Relaxed surfaces of InAsO3 (Pnma)

Miller indices refer to the conventional cell with roughly a = 6.1 Å, b = 8.0 Å, c = 5.2 Å. A slab's termination, or an adsorbate's site, needn't be the most stable one. Unless it was free, the lattice is the bulk crystal's, which may come from another functional.

A (001) slab (8 As, 8 In and 24 O atoms), relaxed in r2SCAN+rVV10:
40
Lattice="6.1083 0 0 0 7.883 0 0 0 23.8982" pbc="T T F"
O 5.719 1.971 7.349
O 1.737 4.558 7.313
O 1.737 7.266 7.313
As 3.942 1.971 7.658
As 2.777 5.912 7.689
In 0.092 3.946 8.287
In 0.092 7.879 8.287
O 4.156 0.552 8.748
O 4.156 3.389 8.748
O 5.656 5.912 9.078
O 2.71 5.912 9.583
O 1.179 0.649 10.015
O 1.179 3.293 10.015
In 3.107 3.983 10.565
In 3.107 7.842 10.565
As 0.111 1.971 10.654
As 6.054 5.912 10.827
O 5.046 4.524 11.378
O 5.046 7.3 11.378
O 3.486 1.971 11.506
O 0.432 1.971 12.393
O 1.992 4.524 12.521
O 1.992 7.3 12.521
As 3 5.912 13.071
As 3.165 1.971 13.244
In 0.053 3.983 13.333
In 0.053 7.842 13.333
O 4.233 0.649 13.883
O 4.233 3.293 13.883
O 5.764 5.912 14.315
O 2.602 5.912 14.82
O 1.102 0.552 15.15
O 1.102 3.389 15.15
In 3.146 3.946 15.611
In 3.146 7.879 15.611
As 0.888 1.971 16.24
As 5.831 5.912 16.209
O 2.665 1.971 16.549
O 4.791 4.558 16.585
O 4.791 7.266 16.585

A (010) slab (8 As, 8 In and 24 O atoms), relaxed in r2SCAN+rVV10:
40
Lattice="5.1502 0 0 0 6.1083 0 0 0 30.1059" pbc="T T F"
As 2.845 2.995 7.141
O 1.157 2.945 7.403
O 3.671 1.637 8.129
O 3.387 4.251 8.398
In 2.654 0.027 9.148
In 0.002 3.098 9.114
O 0.708 5.158 9.667
O 1.733 1.876 9.899
O 4.21 2.657 11.078
As 2.432 2.97 11.124
O 3.525 5.714 11.093
As 0.144 6.067 11.145
O 0.717 4.967 12.464
O 1.917 1.981 12.562
In 5.133 3.029 13.074
In 2.583 6.103 13.087
O 4.472 1.067 13.678
O 3.28 4.155 13.682
As 2.68 3.101 15.034
O 0.915 3.422 15.047
As 5.046 0.047 15.072
O 1.66 0.368 15.059
O 4.446 1.101 16.424
O 3.254 4.121 16.428
In 5.143 3.048 17.019
In 2.592 6.083 17.031
O 0.658 5.035 17.544
O 1.858 1.913 17.642
O 4.201 2.66 19.013
As 2.431 3.012 18.961
O 3.515 5.712 19.027
As 0.143 6.025 18.982
O 0.843 4.93 20.207
O 1.868 2.104 20.439
In 2.573 0.043 20.991
In 5.071 3.081 20.958
O 4.339 1.197 21.708
O 4.055 4.692 21.977
O 1.418 5.999 22.703
As 4.88 6.049 22.965

A (001) slab (12 As, 12 In and 36 O atoms), relaxed in r2SCAN+rVV10 with the first 26 atoms held:
60
Lattice="6.1083 0 0 0 7.883 0 0 0 29.0484" pbc="T T F"
O 5.012 4.537 11.353
O 5.012 7.288 11.353
O 3.44 1.971 11.578
O 0.386 1.971 12.32
O 1.957 4.537 12.546
O 1.957 7.288 12.546
As 2.995 5.912 13.125
In 0 0 13.237
In 0 3.941 13.237
As 3.113 1.971 13.349
O 4.151 0.595 13.928
O 4.151 3.346 13.928
O 5.722 5.912 14.153
O 2.668 5.912 14.895
O 1.097 0.595 15.121
O 1.097 3.346 15.121
As 0.059 1.971 15.7
In 3.054 0 15.812
In 3.054 3.941 15.812
As 6.049 5.912 15.924
O 5.012 4.537 16.503
O 5.012 7.288 16.503
O 3.44 1.971 16.728
O 0.386 1.971 17.47
O 1.957 4.537 17.696
O 1.957 7.288 17.696
O 5.64 1.971 7.34
O 1.691 4.56 7.312
O 1.691 7.265 7.312
As 3.863 1.971 7.685
As 2.729 5.912 7.712
In 0.029 3.95 8.257
In 0.029 7.875 8.257
O 4.097 0.551 8.768
O 4.097 3.39 8.768
O 5.607 5.912 9.052
O 2.663 5.912 9.601
O 1.13 0.646 9.989
O 1.13 3.295 9.989
As 0.057 1.971 10.583
In 3.051 3.973 10.609
In 3.051 7.851 10.609
As 6.029 5.912 10.793
As 2.975 5.912 18.256
In 6.105 3.973 18.44
In 6.105 7.851 18.44
As 3.111 1.971 18.465
O 4.184 0.646 19.06
O 4.184 3.295 19.06
O 5.717 5.912 19.447
O 2.553 5.912 19.996
O 1.043 0.551 20.28
O 1.043 3.39 20.28
In 3.084 3.95 20.791
In 3.084 7.875 20.791
As 5.783 5.912 21.337
As 0.809 1.971 21.363
O 2.585 1.971 21.708
O 4.745 4.56 21.737
O 4.745 7.265 21.737
